Relaxed surfaces of Be3Al2C3 (R-3m)

Miller indices refer to the conventional cell with roughly a = 3.2 Å, c = 47.2 Å. A slab's termination, or an adsorbate's site, needn't be the most stable one. Unless it was free, the lattice is the bulk crystal's, which may come from another functional.

A (0001) slab (4 Al, 6 Be and 6 C atoms), relaxed in r2SCAN:
16
Lattice="3.2176 0 0 -1.6088 2.7865 0 0 0 27.8708" pbc="T T F"
Al 0 0 7.026
C 1.609 0.929 7.302
Al 1.609 0.929 9.233
C 0 0 10.234
Be 0 1.858 10.869
Be 0 0 12.076
C 0 1.858 12.704
Be 1.609 0.929 13.331
Be 0 1.858 14.54
C 1.609 0.929 15.166
Be 0 0 15.795
Be 1.609 0.929 17.002
C 0 0 17.637
Al 0 1.858 18.638
C 0 1.858 20.569
Al 0 0 20.844
